Relaxed structures: P63/mmc BaAgSb(10-12) on Cm B4C(010)

2 cells of BaAgSb(10-12) on 3 of B4C(010), with [1-210] along [102]; the film is strained by +0.5% and −4.4% in the plane and +1.5% along its normal. The learned potential PET-MAD placed the film on the substrate, for up to three pairs of terminations. DFT then relaxed up to 6 Å on each side of the interface, with the rest of the substrate held and the rest of the film rigid, and the same atoms of each slab alone.

The interface (32 Ag, 216 B, 32 Ba, 54 C and 32 Sb atoms), relaxed in r2SCAN+rVV10:
366
Lattice="5.8719 7.6664 0 -9.252 7.6664 0 0 0 56" pbc="T T F"
B -2.037 4.873 7.535
B 3.004 4.873 7.535
B -5.673 5.702 7.527
B -0.632 5.702 7.527
B -1.206 12.539 7.535
B -4.843 13.369 7.527
B -0.633 4.168 8.062
B -7.071 6.408 8.071
B -2.03 6.408 8.071
B 3.011 6.408 8.071
B -4.844 11.834 8.062
B 0.198 11.834 8.062
B -1.742 1.477 8.589
B -5.953 9.144 8.589
B -0.911 9.144 8.589
B -2.145 3.764 8.837
B -4.579 5.272 8.848
B 0.462 5.272 8.848
B -5.524 6.823 8.823
B -0.483 6.823 8.823
B 4.559 6.823 8.823
B -6.356 11.43 8.837
B -1.315 11.43 8.837
B -3.748 12.939 8.848
C -2.768 2.388 8.941
C -2.983 5.303 8.867
C 2.059 5.303 8.867
C -4.944 8.226 8.95
C 0.098 8.226 8.95
C 5.139 8.226 8.95
C -6.978 10.055 8.941
C -1.937 10.055 8.941
C -2.152 12.969 8.867
B -0.576 4.009 9.784
B -7.111 6.585 9.781
B -2.07 6.585 9.781
B 2.971 6.585 9.781
B -4.787 11.676 9.784
B 0.254 11.676 9.784
B 0.041 1.019 10.198
B -4.17 8.686 10.198
B 0.872 8.686 10.198
B -7.719 9.574 10.205
B -2.678 9.574 10.205
B 2.364 9.574 10.205
B -2.081 4.847 10.287
B 2.96 4.847 10.287
B -5.606 5.761 10.271
B -0.565 5.761 10.271
B -1.251 12.513 10.287
B -4.776 13.427 10.271
B -7.729 7.865 10.748
B -2.688 7.865 10.748
B 2.353 7.865 10.748
B 0.037 2.723 10.755
B -4.174 10.389 10.755
B 0.867 10.389 10.755
B -0.004 0.007 11.644
B -3.47 2.926 11.64
B 1.571 2.926 11.64
C -2.786 4.381 11.647
C 2.255 4.381 11.647
C -4.94 6.261 11.64
C 0.101 6.261 11.64
B -4.214 7.674 11.644
B 0.827 7.674 11.644
B -6.71 9.08 11.647
B -1.669 9.08 11.647
B 3.372 9.08 11.647
B -2.64 10.593 11.64
C -1.956 12.048 11.647
C -4.11 13.927 11.64
C -0.86 1.499 11.653
B -3.866 5.317 11.691
B 1.175 5.317 11.691
C -5.071 9.165 11.653
C -0.029 9.165 11.653
B -3.036 12.984 11.691
B 0.03 2.734 12.544
B -4.181 10.4 12.544
B 0.861 10.4 12.544
B -7.722 7.855 12.553
B -2.681 7.855 12.553
B 2.361 7.855 12.553
B -2.067 4.849 13.004
B 2.975 4.849 13.004
B -5.611 5.756 13.018
B -0.569 5.756 13.018
B -1.236 12.516 13.004
B -4.78 13.422 13.018
B 0.039 1.016 13.081
B -4.172 8.682 13.081
B 0.869 8.682 13.081
B -7.716 9.589 13.067
B -2.675 9.589 13.067
B 2.366 9.589 13.067
B -0.575 4.022 13.531
B -7.117 6.567 13.54
B -2.075 6.567 13.54
B 2.966 6.567 13.54
B -4.786 11.688 13.531
B 0.255 11.688 13.531
B -1.782 1.486 14.44
C -2.846 2.435 14.44
B -2.106 3.832 14.44
B 2.936 3.832 14.44
B -4.614 5.252 14.44
C -2.961 5.339 14.44
B 0.427 5.252 14.44
C 2.08 5.339 14.44
B -5.578 6.772 14.44
B -0.537 6.772 14.44
B 4.504 6.772 14.44
C -4.904 8.223 14.44
C 0.137 8.223 14.44
C 5.179 8.223 14.44
B -5.993 9.153 14.44
B -0.952 9.153 14.44
C -7.056 10.101 14.44
C -2.015 10.101 14.44
B -1.275 11.498 14.44
B -3.784 12.918 14.44
C -2.131 13.005 14.44
B -0.575 4.022 15.349
B -7.117 6.567 15.34
B -2.075 6.567 15.34
B 2.966 6.567 15.34
B -4.786 11.688 15.349
B 0.255 11.688 15.349
B 0.039 1.016 15.799
B -4.172 8.682 15.799
B 0.869 8.682 15.799
B -7.716 9.589 15.813
B -2.675 9.589 15.813
B 2.366 9.589 15.813
B -2.067 4.849 15.877
B 2.975 4.849 15.877
B -5.611 5.756 15.863
B -0.569 5.756 15.863
B -1.236 12.516 15.877
B -4.78 13.422 15.863
B 0.03 2.734 16.336
B -7.722 7.855 16.327
B -2.681 7.855 16.327
B 2.361 7.855 16.327
B -4.181 10.4 16.336
B 0.861 10.4 16.336
C -0.856 1.506 17.236
B -3.473 2.938 17.236
B 1.568 2.938 17.236
C -2.799 4.39 17.236
C 2.243 4.39 17.236
B -3.888 5.319 17.236
B 1.154 5.319 17.236
C -4.951 6.268 17.236
C 0.09 6.268 17.236
B -4.211 7.665 17.236
B 0.83 7.665 17.236
B 5.871 7.665 17.236
B -6.72 9.085 17.236
B -1.678 9.085 17.236
B 3.363 9.085 17.236
C -5.067 9.172 17.236
C -0.025 9.172 17.236
B -2.642 10.605 17.236
C -1.968 12.056 17.236
B -3.057 12.986 17.236
C -4.12 13.935 17.236
B 0.03 2.734 18.136
B -7.722 7.855 18.144
B -2.681 7.855 18.144
B 2.361 7.855 18.144
B -4.181 10.4 18.136
B 0.861 10.4 18.136
B -2.067 4.849 18.595
B 2.975 4.849 18.595
B -5.611 5.756 18.609
B -0.569 5.756 18.609
B -1.236 12.516 18.595
B -4.78 13.422 18.609
B 0.039 1.016 18.672
B -4.172 8.682 18.672
B 0.869 8.682 18.672
B -7.716 9.589 18.658
B -2.675 9.589 18.658
B 2.366 9.589 18.658
B -0.575 4.022 19.123
B -7.117 6.567 19.131
B -2.075 6.567 19.131
B 2.966 6.567 19.131
B -4.786 11.688 19.123
B 0.255 11.688 19.123
C -2.851 2.441 20.041
B -2.12 3.843 20.024
B 2.937 3.839 20.03
B -4.608 5.255 20.036
C -2.962 5.345 20.026
B 0.427 5.254 20.035
C 2.077 5.339 20.024
B -5.58 6.77 20.034
B -0.544 6.757 20.043
B 4.508 6.76 20.036
C -4.902 8.225 20.031
C 0.126 8.213 20.001
C 5.176 8.219 20.028
B -0.954 9.149 19.999
B 4.078 9.148 20.027
B -5.992 9.155 20.017
C -7.056 10.107 20.024
C -2.011 10.104 20.033
B -1.269 11.508 20.047
B -3.786 12.913 20.043
C -2.134 13.005 20.056
B -0.604 4.03 20.9
B -7.107 6.568 20.943
B 2.979 6.56 20.91
B -4.798 11.697 20.931
B 0.266 11.694 20.947
B -2.062 6.546 20.953
B 0.862 8.662 21.339
B 0.031 1.006 21.386
B -4.171 8.686 21.383
B -7.729 9.61 21.386
B -2.674 9.588 21.396
B 2.359 9.579 21.412
B -2.087 4.825 21.497
B 2.957 4.87 21.475
B -0.554 5.706 21.498
B -5.595 5.77 21.482
B -1.206 12.523 21.505
B -4.778 13.409 21.491
B -0.012 2.773 21.845
B 2.352 7.835 21.841
B -2.673 7.838 21.937
B -7.701 7.885 21.927
B -4.186 10.434 21.92
B 0.846 10.375 21.927
C 2.099 4.47 22.71
B 0.813 7.568 22.712
C -0.033 9.097 22.745
C -0.898 1.475 22.764
B 1.526 3.04 22.771
C -2.854 4.353 22.781
C 0.205 6.141 22.786
C -4.923 6.284 22.817
B -4.23 7.663 22.812
B 3.347 9.028 22.818
B -1.66 9.071 22.815
B -6.715 9.168 22.799
C -5.078 9.232 22.805
B -2.621 10.629 22.784
C -4.024 13.862 22.796
B -3.357 15.226 22.839
B -3.47 2.923 22.903
B -3.878 5.319 22.942
C -1.867 12.021 22.877
B -3.033 12.904 23.057
B 1.382 5.508 23.451
B 0.006 2.649 23.565
B 2.304 7.792 23.599
B -7.683 7.948 23.746
B 0.813 10.207 23.725
B -4.136 10.474 23.712
B -2.746 7.986 23.768
B 0.013 1.095 24.105
B 1.416 1.949 24.106
B 0.846 8.53 24.116
B -4.184 8.797 24.152
B -2.681 9.66 24.185
B 2.34 9.402 24.278
Sb -0.612 11.762 24.708
Ag -6.19 6.758 24.829
Ag 2.152 6.397 25.33
Ba -2.435 4.62 25.493
Ba -3.615 14.069 25.808
Ag -0.071 2.396 25.922
Sb -3.829 7.601 26.07
Ba -5.986 10.501 26.123
Ag -2.734 10.723 26.252
Ba -0.481 8.415 26.498
Sb 3.259 8.999 26.477
Sb 0.703 4.858 27.078
Sb -7.08 8.158 28.515
Ag 1.972 10.149 28.63
Sb -3.957 11.88 28.648
Ag -0.88 6.172 28.924
Ba -0.57 12.376 29.029
Ba 2.605 6.552 29.262
Ba -0.479 2.628 29.379
Ba -3.63 8.427 29.432
Ag -6.311 10.65 29.684
Sb -3.098 4.876 29.822
Ag -3.264 14.436 29.753
Sb -0.079 8.721 29.892
Sb 1.609 4.126 31.889
Ag -4.479 6.055 31.891
Sb 4.545 7.96 31.889
Ag -1.543 9.889 31.891
Ba -1.055 6.332 32.413
Ba -7.148 8.249 32.413
Ba 1.881 10.165 32.413
Ba -4.212 12.082 32.413
Ag -0.565 2.78 32.938
Ag 2.371 6.613 32.938
Sb -3.715 8.543 32.94
Sb -0.779 12.376 32.94
Sb -1.957 3.949 35.037
Sb 0.979 7.782 35.037
Ag -5.109 9.711 35.039
Ag -2.173 13.544 35.039
Ba 1.474 4.238 35.56
Ba -4.621 6.154 35.561
Ba 4.41 8.071 35.56
Ba -1.685 9.987 35.561
Ag -1.195 6.436 36.085
Sb -7.281 8.365 36.088
Ag 1.74 10.269 36.085
Sb -4.345 12.198 36.088
Ag 0.576 1.867 38.187
Ag 3.512 5.7 38.187
Sb -2.587 7.604 38.185
Sb 0.349 11.437 38.185
Ba -2.093 4.06 38.708
Ba 0.843 7.894 38.708
Ba -5.251 9.809 38.709
Ba -2.315 13.642 38.709
Sb 1.34 4.354 39.236
Ag -4.762 6.258 39.233
Sb 4.276 8.187 39.236
Ag -1.826 10.091 39.233
Ag -0.054 5.522 41.334
Sb -6.154 7.426 41.333
Ag 2.882 9.355 41.334
Sb -3.218 11.259 41.333
Ba 0.434 1.965 41.856
Ba 3.37 5.798 41.856
Ba -2.723 7.716 41.856
Ba 0.213 11.549 41.856
Sb -2.226 4.176 42.384
Sb 0.71 8.009 42.384
Ag -5.392 9.913 42.381
Ag -2.456 13.746 42.381
Sb 2.436 3.415 44.491
Ag -3.621 5.328 44.477
Sb 5.372 7.249 44.491
Ag -0.685 9.161 44.477
Ba -0.173 5.604 44.896
Ba 2.763 9.437 44.896
Ba -6.309 7.545 45.002
Ba -3.373 11.379 45.002
Ag 0.296 2.043 45.625
Ag 3.232 5.876 45.625
Sb -2.819 7.779 45.57
Sb 0.117 11.612 45.57
Ag -4.342 9.078 47.54
Ag -1.406 12.911 47.54
Sb -1.167 3.246 47.712
Sb 1.769 7.079 47.712
Ba -3.927 5.551 48.078
Ba -0.992 9.384 48.078
Ag -0.477 5.773 48.171
Ag 2.459 9.606 48.171
Ba 2.309 3.489 48.347
Ba 5.245 7.322 48.347
Sb -6.532 7.742 48.539
Sb -3.596 11.575 48.539

The strained slab of P63/mmc BaAgSb(10-12) alone (32 Ag, 32 Ba and 32 Sb atoms), relaxed in r2SCAN+rVV10:
96
Lattice="5.8719 7.6664 0 -9.252 7.6664 0 0 0 35.84" pbc="T T F"
Sb -3.355 8.219 6.524
Sb -0.419 12.053 6.524
Ba -2.971 4.825 6.74
Ba -0.035 8.658 6.74
Ag -0.235 2.577 6.798
Ag 2.701 6.41 6.799
Ba -5.983 10.387 7.014
Ba -3.047 14.22 7.014
Sb 0.541 5.034 7.353
Sb 3.477 8.867 7.354
Ag -5.567 6.894 7.478
Ag -2.631 10.728 7.478
Ag -0.934 6.256 9.43
Ag 2.002 10.089 9.43
Sb -7.074 8.159 9.503
Sb -4.138 11.992 9.503
Ba -3.587 8.409 10.045
Ba -0.651 12.242 10.045
Ba -0.46 2.674 10.152
Ba 2.475 6.507 10.153
Sb -3.062 4.867 10.563
Sb -0.126 8.7 10.563
Ag -6.276 10.61 10.584
Ag -3.34 14.443 10.585
Sb 1.588 4.109 12.678
Ag -4.5 6.038 12.679
Sb 4.524 7.943 12.678
Ag -1.564 9.872 12.679
Ba -1.076 6.315 13.201
Ba -7.17 8.232 13.201
Ba 1.86 10.148 13.201
Ba -4.234 12.066 13.201
Ag -0.587 2.763 13.726
Ag 2.349 6.596 13.726
Sb -3.736 8.526 13.728
Sb -0.8 12.359 13.728
Sb -1.979 3.932 15.825
Sb 0.957 7.765 15.825
Ag -5.131 9.694 15.827
Ag -2.195 13.527 15.827
Ba 1.452 4.221 16.348
Ba -4.643 6.137 16.349
Ba 4.388 8.055 16.348
Ba -1.707 9.97 16.349
Ag -1.217 6.419 16.874
Sb -7.303 8.348 16.876
Ag 1.719 10.252 16.874
Sb -4.367 12.181 16.876
Ag 0.555 1.85 18.975
Ag 3.491 5.683 18.975
Sb -2.609 7.587 18.973
Sb 0.327 11.42 18.973
Ba -2.114 4.043 19.496
Ba 0.822 7.877 19.496
Ba -5.273 9.792 19.497
Ba -2.337 13.625 19.497
Sb 1.319 4.337 20.024
Ag -4.783 6.241 20.021
Sb 4.255 8.17 20.024
Ag -1.848 10.074 20.021
Ag -0.076 5.505 22.123
Sb -6.175 7.409 22.121
Ag 2.86 9.338 22.123
Sb -3.239 11.242 22.121
Ba 0.412 1.948 22.645
Ba 3.349 5.781 22.645
Ba -2.745 7.699 22.644
Ba 0.191 11.532 22.644
Sb -2.248 4.159 23.172
Sb 0.688 7.992 23.172
Ag -5.414 9.896 23.169
Ag -2.478 13.729 23.169
Sb 2.414 3.399 25.279
Ag -3.643 5.311 25.265
Sb 5.35 7.232 25.279
Ag -0.707 9.144 25.265
Ba -0.195 5.587 25.684
Ba 2.741 9.42 25.684
Ba -6.33 7.528 25.79
Ba -3.394 11.362 25.79
Ag 0.274 2.026 26.413
Ag 3.21 5.859 26.413
Sb -2.841 7.762 26.358
Sb 0.095 11.595 26.358
Ag -4.364 9.061 28.328
Ag -1.428 12.895 28.328
Sb -1.189 3.229 28.5
Sb 1.747 7.062 28.5
Ba -3.949 5.534 28.866
Ba -1.013 9.367 28.866
Ag -0.498 5.756 28.959
Ag 2.438 9.589 28.959
Ba 2.287 3.472 29.135
Ba 5.223 7.305 29.135
Sb -6.554 7.725 29.328
Sb -3.618 11.558 29.328

The interface (32 Ag, 216 B, 32 Ba, 54 C and 32 Sb atoms), relaxed in r2SCAN+rVV10:
366
Lattice="5.8719 7.6664 0 -9.252 7.6664 0 0 0 56" pbc="T T F"
B -7.317 7.822 7.387
B -2.276 7.822 7.387
B 2.765 7.822 7.387
B -7.606 9.332 7.635
B -2.565 9.332 7.635
B 2.476 9.332 7.635
B -8.779 8.185 8.015
B -3.738 8.185 8.015
B 1.303 8.185 8.015
B -7.136 6.344 8.129
B -2.094 6.344 8.129
B 2.947 6.344 8.129
B -6.206 8.88 8.48
B -1.165 8.88 8.48
B 3.876 8.88 8.48
C -2.809 2.494 8.78
C -7.019 10.16 8.78
C -1.978 10.16 8.78
B -2.14 3.897 8.936
B 2.901 3.897 8.936
C -2.992 5.29 8.932
C 2.05 5.29 8.932
B -5.606 6.657 8.925
B -0.565 6.657 8.925
B 4.476 6.657 8.925
C -4.936 8.132 8.872
C 0.105 8.132 8.872
C 5.146 8.132 8.872
B -1.31 11.564 8.936
C -2.161 12.957 8.932
B -4.647 5.214 9.045
B 0.394 5.214 9.045
B -3.816 12.881 9.045
B -0.61 4.025 9.809
B -4.821 11.692 9.809
B 0.221 11.692 9.809
B -7.118 6.535 9.881
B -2.076 6.535 9.881
B 2.965 6.535 9.881
B 0.013 1.012 10.23
B -4.198 8.679 10.23
B 0.843 8.679 10.23
B -7.689 9.62 10.219
B -2.647 9.62 10.219
B 2.394 9.62 10.219
B -2.079 4.85 10.388
B 2.963 4.85 10.388
B -5.651 5.741 10.397
B -0.61 5.741 10.397
B -1.248 12.517 10.388
B -4.821 13.407 10.397
B 0.015 2.73 10.751
B -7.719 7.871 10.767
B -2.677 7.871 10.767
B 2.364 7.871 10.767
B -4.195 10.397 10.751
B 0.846 10.397 10.751
B -0.006 0.014 11.676
C -0.86 1.492 11.656
B -3.472 2.927 11.672
B 1.569 2.927 11.672
C -2.809 4.367 11.715
C 2.232 4.367 11.715
B -3.884 5.31 11.716
B 1.157 5.31 11.716
C -4.933 6.282 11.705
C 0.108 6.282 11.705
B -4.217 7.68 11.676
B 0.825 7.68 11.676
B -6.708 9.09 11.656
B -1.667 9.089 11.656
B 3.374 9.089 11.656
C -5.071 9.159 11.656
C -0.03 9.159 11.656
B -2.641 10.593 11.672
C -1.978 12.034 11.715
B -3.053 12.977 11.716
C -4.103 13.948 11.705
B 0.03 2.734 12.575
B -7.722 7.855 12.583
B -2.681 7.855 12.583
B 2.361 7.855 12.583
B -4.181 10.4 12.575
B 0.861 10.4 12.575
B -2.067 4.849 13.034
B 2.975 4.849 13.034
B -5.611 5.756 13.048
B -0.569 5.756 13.048
B -1.236 12.516 13.034
B -4.78 13.422 13.048
B 0.039 1.016 13.111
B -4.172 8.682 13.111
B 0.869 8.682 13.111
B -7.716 9.589 13.097
B -2.675 9.589 13.097
B 2.366 9.589 13.097
B -0.575 4.022 13.562
B -7.117 6.567 13.57
B -2.075 6.567 13.57
B 2.966 6.567 13.57
B -4.786 11.688 13.562
B 0.255 11.688 13.562
B -1.782 1.486 14.47
C -2.846 2.435 14.47
B -2.106 3.832 14.47
B 2.936 3.832 14.47
B -4.614 5.252 14.47
C -2.961 5.339 14.47
B 0.427 5.252 14.47
C 2.08 5.339 14.47
B -5.578 6.772 14.47
B -0.537 6.772 14.47
B 4.504 6.772 14.47
C -4.904 8.223 14.47
C 0.137 8.223 14.47
C 5.179 8.223 14.47
B -5.993 9.153 14.47
B -0.952 9.153 14.47
C -7.056 10.101 14.47
C -2.015 10.101 14.47
B -1.275 11.498 14.47
B -3.784 12.918 14.47
C -2.131 13.005 14.47
B -0.575 4.022 15.379
B -7.117 6.567 15.371
B -2.075 6.567 15.371
B 2.966 6.567 15.371
B -4.786 11.688 15.379
B 0.255 11.688 15.379
B 0.039 1.016 15.83
B -4.172 8.682 15.83
B 0.869 8.682 15.83
B -7.716 9.589 15.844
B -2.675 9.589 15.844
B 2.366 9.589 15.844
B -2.067 4.849 15.907
B 2.975 4.849 15.907
B -5.611 5.756 15.893
B -0.569 5.756 15.893
B -1.236 12.516 15.907
B -4.78 13.422 15.893
B 0.03 2.734 16.366
B -7.722 7.855 16.358
B -2.681 7.855 16.358
B 2.361 7.855 16.358
B -4.181 10.4 16.366
B 0.861 10.4 16.366
C -0.856 1.506 17.266
B -3.473 2.938 17.266
B 1.568 2.938 17.266
C -2.799 4.39 17.266
C 2.243 4.39 17.266
B -3.888 5.319 17.266
B 1.154 5.319 17.266
C -4.951 6.268 17.266
C 0.09 6.268 17.266
B -4.211 7.665 17.266
B 0.83 7.665 17.266
B 5.871 7.665 17.266
B -6.72 9.085 17.266
B -1.678 9.085 17.266
B 3.363 9.085 17.266
C -5.067 9.172 17.266
C -0.025 9.172 17.266
B -2.642 10.605 17.266
C -1.968 12.056 17.266
B -3.057 12.986 17.266
C -4.12 13.935 17.266
B 0.03 2.734 18.166
B -7.722 7.855 18.175
B -2.681 7.855 18.175
B 2.361 7.855 18.175
B -4.181 10.4 18.166
B 0.861 10.4 18.166
B -2.067 4.849 18.625
B 2.975 4.849 18.625
B -5.611 5.756 18.639
B -0.569 5.756 18.639
B -1.236 12.516 18.625
B -4.78 13.422 18.639
B 0.039 1.016 18.703
B -4.172 8.682 18.703
B 0.869 8.682 18.703
B -7.716 9.589 18.689
B -2.675 9.589 18.689
B 2.366 9.589 18.689
B -0.575 4.022 19.153
B -7.117 6.567 19.162
B -2.075 6.567 19.162
B 2.966 6.567 19.162
B -4.786 11.688 19.153
B 0.255 11.688 19.153
C -2.837 2.452 20.036
C -4.932 8.211 19.999
C 0.113 8.206 20.027
B -6.019 9.142 20.034
B -0.973 9.141 20.036
C -1.984 10.137 20.008
B -2.109 3.848 20.084
B 2.932 3.84 20.071
B 0.424 5.244 20.078
B -4.61 5.262 20.079
C -2.964 5.343 20.08
C 2.076 5.338 20.073
B -5.582 6.769 20.058
B -0.537 6.755 20.064
B 4.494 6.766 20.076
C 5.17 8.211 20.057
B 4.078 9.144 20.07
C -7.062 10.113 20.057
B -1.266 11.523 20.059
B -3.785 12.929 20.078
C -2.131 13.012 20.064
B -0.593 4.033 21.02
B -7.122 6.562 20.977
B -2.077 6.561 20.971
B 2.947 6.568 20.981
B -4.785 11.708 20.978
B 0.254 11.717 20.996
B -4.14 8.691 21.276
B 0.873 8.688 21.331
B -2.676 9.584 21.314
B 0.038 0.96 21.416
B -7.755 9.563 21.394
B 2.326 9.602 21.357
B 2.952 4.846 21.515
B -5.586 5.799 21.513
B -0.561 5.764 21.512
B -1.266 12.522 21.509
B -4.785 13.441 21.531
B -2.135 4.872 21.56
B -2.682 7.882 21.849
B -4.157 10.372 21.846
B -7.718 7.866 21.909
B 2.322 7.88 21.907
B 0.857 10.382 21.907
B 0.009 2.693 21.968
B -4.175 7.777 22.721
B -6.638 9.058 22.687
C -5.035 9.15 22.654
B -1.72 9.071 22.686
B 3.319 9.099 22.694
C -0.926 1.482 22.802
B 1.56 2.824 22.843
B 0.791 7.743 22.79
C -0.063 9.123 22.84
B -2.669 10.491 22.784
C -2.06 11.967 22.832
B -0.039 0.065 22.94
C 2.22 4.277 22.883
C -2.943 4.378 22.92
C 0.171 6.305 22.904
C -4.879 6.426 22.935
B 2.387 10.514 22.855
B -3.11 12.946 23.011
C -4.127 13.963 22.972
B 1.157 5.262 23.072
B -4.209 5.12 23.327
B -4.161 10.116 23.595
B -0.023 2.537 23.737
B 0.847 10.206 23.66
B -5.784 5.699 23.91
B 3.318 4.378 23.964
B -1.932 4.692 24.03
B -1.053 12.267 23.972
B -0.492 5.546 24.13
B -4.75 13.105 24.222
B 0.46 11.768 24.425
B -0.558 3.895 24.582
Sb -7.678 8.454 24.634
B -4.821 11.163 24.736
Ba 4.127 8.268 25.392
Ba -1.547 9.819 25.584
Ag 1.693 10.5 25.881
Ag -0.81 6.567 26.044
Ba -4.032 6.735 26
Ag -1.092 13.042 26.124
Sb -3.794 12.777 26.208
Ba 1.822 4.399 26.312
Sb -1.792 4.007 26.617
Ag -4.659 10.111 26.756
Sb 1.097 8.084 27.091
Ag -0.201 2.881 28.744
Ag 2.777 6.748 28.813
Sb -3.405 8.798 28.813
Sb -0.348 12.649 28.762
Ba -6.835 8.38 29.259
Ba 2.266 10.375 29.383
Ba -0.71 6.512 29.492
Ba -3.749 12.29 29.507
Ag -1.061 10.056 29.634
Sb 1.951 4.279 29.849
Ag -4.085 6.283 29.828
Sb 4.876 8.149 29.867
Sb -2.73 5.101 31.957
Sb 0.206 8.935 31.957
Ag -5.894 10.839 31.959
Ag -2.958 14.672 31.959
Ba -0.066 2.896 32.481
Ba 2.87 6.73 32.481
Ba -3.225 8.645 32.48
Ba -0.289 12.478 32.48
Ag -0.556 6.448 33.005
Sb -6.658 8.352 33.008
Ag 2.38 10.281 33.005
Sb -3.722 12.185 33.008
Sb 0.836 5.279 35.105
Ag -5.264 7.184 35.107
Sb 3.772 9.113 35.105
Ag -2.328 11.017 35.107
Ba -2.595 4.99 35.628
Ba 0.341 8.823 35.628
Ba -5.752 10.741 35.629
Ba -2.816 14.574 35.629
Ag 0.075 2.792 36.153
Ag 3.011 6.626 36.153
Sb -3.092 8.529 36.156
Sb -0.156 12.363 36.156
Ag -1.697 7.362 38.254
Sb -7.785 9.29 38.253
Ag 1.239 11.195 38.254
Sb -4.849 13.124 38.253
Ba 0.972 5.168 38.776
Ba -5.121 7.085 38.776
Ba 3.908 9.001 38.776
Ba -2.185 10.918 38.776
Sb -2.461 4.874 39.304
Sb 0.475 8.707 39.304
Ag -5.611 10.637 39.301
Ag -2.675 14.47 39.301
Ag -1.067 3.706 41.402
Ag 1.869 7.539 41.402
Sb -4.219 9.468 41.401
Sb -1.283 13.301 41.401
Ba -1.555 7.263 41.924
Ba -7.65 9.179 41.924
Ba 1.381 11.096 41.924
Ba -4.714 13.012 41.924
Ag -4.981 6.981 42.449
Ag -2.045 10.815 42.449
Sb 1.105 5.052 42.452
Sb 4.041 8.885 42.452
Ag 2.5 3.9 44.544
Ag 5.436 7.733 44.544
Sb -3.557 5.812 44.559
Sb -0.621 9.646 44.559
Ba -0.947 3.624 44.964
Ba 1.988 7.457 44.964
Ba -4.064 9.349 45.07
Ba -1.128 13.182 45.07
Sb -7.553 9.116 45.638
Sb -4.617 12.949 45.638
Ag -1.417 7.185 45.693
Ag 1.519 11.018 45.693
Ag -6.03 7.816 47.608
Ag -3.094 11.649 47.608
Sb 0.046 5.982 47.78
Sb 2.982 9.815 47.78
Ba 2.807 3.677 48.146
Ba 5.743 7.51 48.146
Ag -0.644 3.455 48.239
Ag 2.292 7.289 48.239
Ba -3.43 5.739 48.414
Ba -0.494 9.573 48.414
Sb -3.84 9.153 48.607
Sb -0.904 12.986 48.607
